Relaxed structures: In0.625Al0.1875Ga0.1875As/In0.375Al0.625As0.875Sb0.125 on InP(001)

Each layer is strained to the substrate's lattice, and an alloy is one quasirandom cell.

A superlattice of the two layers (Al20As46Ga4In24Sb2), relaxed in r2SCAN:
96
Lattice="8.3226 0 0 0 8.3226 0 0 0 35.4897" pbc="T T T"
Ga 4.167 4.171 0.67
In 8.303 4.167 0.704
Al 4.167 8.317 0.668
In 8.303 8.318 0.663
As 2.185 0.021 2.095
As 2.191 4.145 2.114
As 6.117 4.253 2.177
As 6.123 8.229 2.161
Al 6.167 6.246 3.639
In 2.172 2.079 3.712
In 6.173 2.077 3.651
In 2.153 6.249 3.653
As 8.218 6.243 4.996
As 8.309 2.081 5.138
As 4.265 6.252 5.233
As 4.204 2.081 5.377
In 8.285 4.207 6.647
In 8.28 8.279 6.65
Ga 4.202 4.208 6.668
Al 4.195 8.288 6.668
As 2.185 4.177 8.062
As 2.185 8.312 8.056
As 6.139 4.261 8.182
As 6.128 8.222 8.175
In 2.171 2.08 9.647
In 6.176 2.077 9.646
In 2.153 6.247 9.648
Ga 6.168 6.245 9.648
As 8.222 6.253 10.992
As 0.001 2.07 11.11
As 4.261 6.253 11.231
As 4.189 2.079 11.35
Ga 4.208 4.203 12.649
In 8.28 4.201 12.604
In 8.275 8.282 12.647
Al 4.203 8.292 12.666
As 2.171 4.192 14.011
As 2.184 8.294 14.048
As 6.155 4.263 14.16
As 6.129 8.217 14.196
In 2.144 2.098 15.576
In 6.194 2.094 15.646
In 2.133 6.226 15.642
Al 6.19 6.225 15.659
As 8.232 6.238 17.044
As 0.029 2.077 17.105
As 4.255 6.145 17.197
As 4.143 2.171 17.261
In 0.001 4.171 18.661
Al 4.168 4.169 18.674
In 0.001 8.307 18.66
In 4.162 8.306 18.705
As 6.14 4.15 20.142
As 2.19 4.17 20.163
As 6.255 0.01 20.261
As 2.07 8.318 20.287
Al 6.221 6.212 21.512
Al 2.112 2.115 21.592
Al 6.221 2.111 21.552
Al 2.111 6.21 21.577
As 8.295 6.133 22.837
As 8.298 2.183 22.896
As 4.201 6.239 22.94
As 4.198 2.082 22.997
Al 4.261 4.189 24.345
Al 8.216 4.188 24.331
Al 4.263 8.292 24.346
In 8.248 8.293 24.358
Sb 2.071 4.253 25.809
As 6.241 4.26 25.807
Sb 2.19 8.239 25.94
As 6.137 8.222 25.918
In 6.206 2.113 27.353
Al 6.21 6.205 27.356
In 2.105 2.131 27.551
Al 2.1 6.195 27.556
As 8.272 6.232 28.781
As 4.204 6.114 28.875
As 8.263 2.078 28.966
As 4.216 2.195 29.059
In 4.183 8.276 30.412
Al 4.186 4.197 30.455
In 8.291 4.203 30.467
In 8.293 8.27 30.458
As 2.189 4.18 31.92
As 6.124 4.189 31.969
As 2.1 8.31 32.001
As 6.214 8.303 32.047
Al 2.129 2.102 33.316
Al 6.194 2.102 33.32
Al 2.127 6.226 33.325
Al 6.192 6.227 33.363
As 8.314 2.103 34.586
As 0.007 6.221 34.589
As 4.172 2.082 34.772
As 4.149 6.245 34.775
